Relaxed structures: I4/mcm Nb5Si3(100) on Fm-3m BaTe(100)

1 cell of Nb5Si3(100) on 2 of BaTe(100), with [001] along [011]; the film is strained by −1.0% and −1.7% in the plane and +0.9% along its normal. The learned potential PET-MAD placed the film on the substrate, for up to three pairs of terminations. DFT then relaxed up to 6 Å on each side of the interface, with the rest of the substrate held and the rest of the film rigid, and the same atoms of each slab alone.

The interface (12 Ba, 30 Nb, 18 Si and 12 Te atoms), relaxed in r2SCAN+rVV10:
72
Lattice="4.9642 0 0 0 9.9285 0 0 0 48" pbc="T T F"
Te 0.005 0.005 6.896
Te 0.005 4.969 6.896
Ba 2.488 2.485 6.975
Ba 2.488 7.449 6.975
Ba 0.006 0.006 10.376
Te 2.486 2.489 10.397
Ba 0.006 4.97 10.376
Te 2.486 7.453 10.397
Te 0 0 13.898
Ba 2.482 2.482 13.898
Te 0 4.964 13.898
Ba 2.482 7.446 13.898
Ba 0 0 17.409
Te 2.482 2.482 17.409
Ba 0 4.964 17.409
Te 2.482 7.446 17.409
Ba 2.482 2.493 20.848
Te 0 5.015 20.93
Ba 2.482 7.448 20.851
Te 0 9.885 20.96
Te 2.482 2.583 24.18
Ba 0 0.361 24.511
Ba 0 4.936 24.475
Te 2.483 7.124 25.709
Nb 2.483 2.541 27.047
Nb 0.001 7.943 27.134
Si 1.246 0.292 27.594
Si 3.721 0.292 27.594
Nb 1.239 5.241 27.866
Nb 3.727 5.242 27.868
Nb 0.001 2.463 28.477
Nb 2.483 8.066 28.566
Si 2.483 3.581 29.468
Si 0.001 6.876 29.482
Nb 2.483 1.008 29.904
Nb 0.002 9.463 29.893
Nb 0.001 4.49 30.617
Nb 2.483 5.998 30.602
Si 0 1.91 31.105
Si 2.485 8.577 31.143
Nb 2.482 3.063 32.043
Nb 0.003 7.425 32.049
Nb 1.242 0.281 32.816
Nb 3.725 0.282 32.819
Si 1.242 5.246 32.818
Si 3.724 5.247 32.817
Nb 4.961 3.07 33.59
Nb 2.487 7.423 33.592
Si 2.48 1.913 34.49
Si 0.004 8.579 34.492
Nb 2.483 4.484 35.03
Nb 0.001 6.008 35.028
Nb 0 1.046 35.666
Nb 2.484 9.447 35.666
Si 0.004 3.613 36.18
Si 2.482 6.88 36.181
Nb 2.487 2.474 37.078
Nb 4.964 8.018 37.082
Nb 1.242 5.247 37.832
Nb 3.724 5.246 37.83
Si 1.243 0.282 37.908
Si 3.724 0.281 37.91
Nb 0.004 2.499 38.589
Nb 2.481 7.993 38.59
Si 2.482 3.685 39.558
Si 4.963 6.803 39.56
Nb 2.484 1.126 40.112
Nb 0.004 9.362 40.108
Nb 4.96 4.333 40.55
Nb 2.485 6.16 40.554
Si 4.964 1.796 41.146
Si 2.482 8.694 41.15

The strained slab of I4/mcm Nb5Si3(100) alone (30 Nb and 18 Si atoms), relaxed in r2SCAN+rVV10:
48
Lattice="4.9642 0 0 0 9.9285 0 0 0 28" pbc="T T F"
Nb 2.485 2.575 6.976
Nb 0.003 7.954 6.976
Si 1.244 0.3 7.441
Si 3.726 0.3 7.442
Nb 1.243 5.264 7.711
Nb 3.725 5.264 7.711
Nb 0.003 2.467 8.357
Nb 2.485 8.061 8.357
Si 2.485 3.622 9.316
Si 0.002 6.907 9.316
Nb 2.484 1.043 9.746
Nb 0.003 9.485 9.746
Nb 0.002 4.515 10.455
Nb 2.484 6.013 10.455
Si 0.001 1.931 10.956
Si 2.486 8.597 10.957
Nb 2.483 3.08 11.881
Nb 0.004 7.449 11.882
Nb 1.243 0.299 12.651
Nb 3.726 0.3 12.654
Si 1.244 5.264 12.652
Si 3.725 5.265 12.652
Nb 4.962 3.088 13.425
Nb 2.489 7.441 13.427
Si 2.481 1.931 14.324
Si 0.005 8.597 14.326
Nb 2.485 4.502 14.865
Nb 0.003 6.026 14.863
Nb 0.001 1.064 15.501
Nb 2.485 9.464 15.501
Si 0.005 3.631 16.015
Si 2.483 6.897 16.016
Nb 2.488 2.492 16.913
Nb 0 8.036 16.916
Si 1.244 0.3 17.743
Si 3.726 0.299 17.745
Nb 1.243 5.265 17.666
Nb 3.725 5.263 17.665
Nb 0.006 2.517 18.424
Nb 2.482 8.011 18.425
Si 2.483 3.703 19.392
Si 0 6.82 19.395
Nb 2.485 1.144 19.947
Nb 0.005 9.379 19.942
Nb 4.961 4.351 20.385
Nb 2.486 6.178 20.389
Si 0 1.814 20.981
Si 2.483 8.712 20.985

The interface (12 Ba, 30 Nb, 18 Si and 12 Te atoms), relaxed in r2SCAN+rVV10:
72
Lattice="4.9642 0 0 0 9.9285 0 0 0 48" pbc="T T F"
Te 0.005 0.005 6.753
Ba 2.488 2.485 6.832
Te 0.005 4.969 6.753
Ba 2.488 7.449 6.832
Ba 0.006 0.006 10.233
Ba 0.006 4.97 10.233
Te 2.486 2.489 10.254
Te 2.486 7.453 10.254
Te 0 0 13.755
Ba 2.482 2.482 13.755
Te 0 4.964 13.755
Ba 2.482 7.446 13.755
Ba 0 0 17.266
Te 2.482 2.482 17.266
Ba 0 4.964 17.266
Te 2.482 7.446 17.266
Ba 2.469 7.446 20.718
Te 4.95 0.034 20.79
Ba 2.469 2.48 20.769
Te 4.952 4.928 20.787
Te 2.458 7.443 24.076
Ba 4.823 5.149 24.307
Ba 0.093 9.738 24.317
Te 2.452 2.482 24.43
Nb 3.641 1.771 26.977
Nb 1.246 3.188 26.976
Si 1.233 5.673 27.514
Si 3.652 9.214 27.514
Nb 1.185 0.303 28.306
Nb 3.7 4.657 28.307
Nb 4.924 7.444 29.032
Si 2.443 2.48 29.134
Si 4.925 2.48 29.12
Nb 2.442 7.444 29.066
Nb 3.679 0.349 29.956
Nb 1.206 4.611 29.957
Si 3.69 5.826 30.757
Si 1.194 9.063 30.756
Nb 1.2 1.706 31.324
Nb 3.686 3.254 31.324
Nb 1.203 6.689 31.952
Nb 3.681 8.2 31.952
Si 3.688 0.849 32.504
Si 1.198 4.111 32.506
Nb 3.68 5.267 33.405
Nb 1.205 9.621 33.403
Nb 2.442 2.479 34.176
Nb 4.925 2.48 34.179
Si 2.443 7.444 34.177
Si 4.924 7.445 34.176
Nb 1.197 5.268 34.949
Nb 3.688 9.621 34.952
Si 3.681 4.111 35.849
Si 1.205 0.849 35.851
Nb 3.685 6.686 36.391
Nb 1.201 8.205 36.39
Nb 3.686 1.71 37.01
Nb 1.203 3.252 37.01
Si 1.205 5.812 37.585
Si 3.682 9.079 37.587
Nb 1.2 0.33 38.391
Nb 3.687 4.63 38.39
Si 2.443 2.48 39.181
Si 4.925 2.479 39.181
Nb 2.443 7.445 39.266
Nb 4.924 7.443 39.262
Nb 3.684 0.316 40.063
Nb 1.201 4.645 40.06
Si 3.679 5.699 40.84
Si 1.198 9.189 40.839
Nb 1.2 1.758 41.283
Nb 3.681 3.197 41.283

The strained slab of I4/mcm Nb5Si3(100) alone (30 Nb and 18 Si atoms), relaxed in r2SCAN+rVV10:
48
Lattice="4.9642 0 0 0 9.9285 0 0 0 28" pbc="T T F"
Nb 3.684 1.735 6.858
Nb 1.202 3.227 6.858
Si 1.203 5.702 7.339
Si 3.684 9.188 7.339
Nb 1.202 0.306 8.083
Nb 3.685 4.657 8.084
Nb 2.443 7.445 8.885
Nb 4.925 7.445 8.884
Si 2.443 2.481 8.957
Si 4.926 2.481 8.957
Nb 3.684 0.35 9.776
Nb 1.202 4.612 9.777
Si 3.684 5.813 10.571
Si 1.202 9.078 10.57
Nb 1.203 1.709 11.144
Nb 3.684 3.253 11.145
Nb 1.202 6.693 11.766
Nb 3.684 8.197 11.766
Si 3.688 0.85 12.325
Si 1.199 4.112 12.327
Nb 3.681 5.268 13.226
Nb 1.206 9.622 13.224
Nb 2.443 2.48 13.997
Nb 4.926 2.481 14
Si 2.444 7.445 13.998
Si 4.925 7.446 13.997
Nb 1.198 5.269 14.771
Nb 3.689 9.622 14.773
Si 1.205 0.85 15.672
Si 3.681 4.112 15.67
Nb 3.686 6.687 16.212
Nb 1.201 8.206 16.211
Nb 3.686 1.711 16.831
Nb 1.204 3.254 16.831
Si 1.206 5.813 17.407
Si 3.683 9.08 17.408
Nb 1.201 0.331 18.212
Nb 3.688 4.631 18.211
Si 2.443 2.481 19.002
Si 4.926 2.48 19.002
Nb 2.444 7.446 19.087
Nb 4.925 7.444 19.084
Nb 3.684 0.317 19.884
Nb 1.201 4.646 19.881
Si 3.68 5.7 20.661
Si 1.198 9.19 20.66
Nb 1.201 1.759 21.105
Nb 3.681 3.198 21.104

The interface (12 Ba, 30 Nb, 18 Si and 12 Te atoms), relaxed in r2SCAN+rVV10:
72
Lattice="4.9642 0 0 0 9.9285 0 0 0 48" pbc="T T F"
Te 0.005 0.005 6.824
Te 0.005 4.969 6.824
Ba 2.488 2.485 6.903
Ba 2.488 7.449 6.903
Ba 0.006 0.006 10.305
Te 2.486 2.489 10.325
Ba 0.006 4.97 10.305
Te 2.486 7.453 10.325
Te 0 0 13.827
Ba 2.482 2.482 13.827
Te 0 4.964 13.827
Ba 2.482 7.446 13.827
Ba 0 0 17.337
Te 2.482 2.482 17.337
Ba 0 4.964 17.337
Te 2.482 7.446 17.337
Ba 2.471 2.41 20.798
Te 4.954 4.985 20.785
Ba 2.463 7.452 20.876
Te 4.951 9.855 20.927
Te 2.469 2.443 24.134
Ba 4.865 4.828 24.207
Ba 0.074 0.052 24.694
Te 2.318 7.316 25.069
Si 2.843 1.103 27.122
Si 0.417 4.146 27.265
Nb 0.568 6.739 27.671
Nb 2.994 8.477 27.709
Nb 0.41 1.796 28.271
Nb 2.901 3.429 28.268
Si 3.013 6.02 28.81
Si 0.481 9.143 28.782
Nb 2.948 0.421 29.752
Nb 0.479 4.857 29.77
Si 1.697 2.624 30.455
Si 4.181 2.634 30.453
Nb 1.724 7.595 30.519
Nb 4.212 7.602 30.53
Nb 0.465 0.46 31.277
Nb 2.957 4.796 31.281
Si 0.478 5.966 32.192
Si 2.954 9.228 32.184
Nb 2.954 1.87 32.704
Nb 0.472 3.394 32.702
Nb 2.955 6.833 33.34
Nb 0.471 8.361 33.34
Si 0.476 1.002 33.879
Si 2.951 4.263 33.881
Nb 0.469 5.419 34.779
Nb 2.958 9.774 34.778
Nb 1.714 2.632 35.554
Nb 4.195 2.632 35.551
Si 1.713 7.598 35.551
Si 4.196 7.597 35.552
Nb 2.95 5.421 36.324
Nb 0.476 9.774 36.327
Si 2.956 1.008 37.23
Si 0.468 4.257 37.229
Nb 0.471 6.837 37.733
Nb 2.953 8.36 37.734
Nb 0.475 1.891 38.44
Nb 2.955 3.376 38.441
Si 2.957 5.968 38.882
Si 0.471 9.226 38.883
Nb 2.958 0.462 39.825
Nb 0.476 4.802 39.824
Nb 1.715 7.594 40.537
Nb 4.194 7.601 40.538
Si 1.715 2.632 40.759
Si 4.198 2.633 40.755
Nb 0.472 0.326 41.199
Nb 2.956 4.939 41.197

The strained slab of I4/mcm Nb5Si3(100) alone (30 Nb and 18 Si atoms), relaxed in r2SCAN+rVV10:
48
Lattice="4.9642 0 0 0 9.9285 0 0 0 28" pbc="T T F"
Si 2.931 1.104 6.942
Si 0.449 4.143 6.944
Nb 0.449 6.688 7.618
Nb 2.93 8.487 7.619
Nb 0.45 1.8 7.988
Nb 2.932 3.446 7.987
Si 2.931 6.024 8.619
Si 0.449 9.151 8.621
Nb 2.931 0.396 9.534
Nb 0.449 4.852 9.535
Si 1.69 2.623 10.216
Si 4.172 2.623 10.215
Nb 1.69 7.587 10.343
Nb 4.172 7.587 10.343
Nb 0.449 0.463 11.075
Nb 2.932 4.785 11.076
Si 0.449 5.949 11.981
Si 2.93 9.227 11.98
Nb 2.931 1.862 12.495
Nb 0.449 3.385 12.493
Nb 2.932 6.824 13.131
Nb 0.448 8.352 13.131
Si 0.453 0.993 13.67
Si 2.928 4.255 13.672
Nb 0.446 5.41 14.571
Nb 2.934 9.765 14.569
Nb 1.69 2.623 15.345
Nb 4.172 2.623 15.342
Si 1.689 7.589 15.342
Si 4.172 7.588 15.343
Nb 2.926 5.412 16.115
Nb 0.453 9.765 16.118
Si 2.932 0.999 17.021
Si 0.445 4.248 17.02
Nb 0.448 6.828 17.524
Nb 2.93 8.351 17.525
Nb 0.452 1.882 18.231
Nb 2.932 3.367 18.232
Si 2.934 5.959 18.673
Si 0.448 9.217 18.674
Nb 2.934 0.453 19.616
Nb 0.453 4.793 19.615
Nb 1.692 7.585 20.328
Nb 4.171 7.592 20.329
Si 4.175 2.624 20.546
Si 1.692 2.623 20.55
Nb 0.449 0.317 20.99
Nb 2.933 4.93 20.988
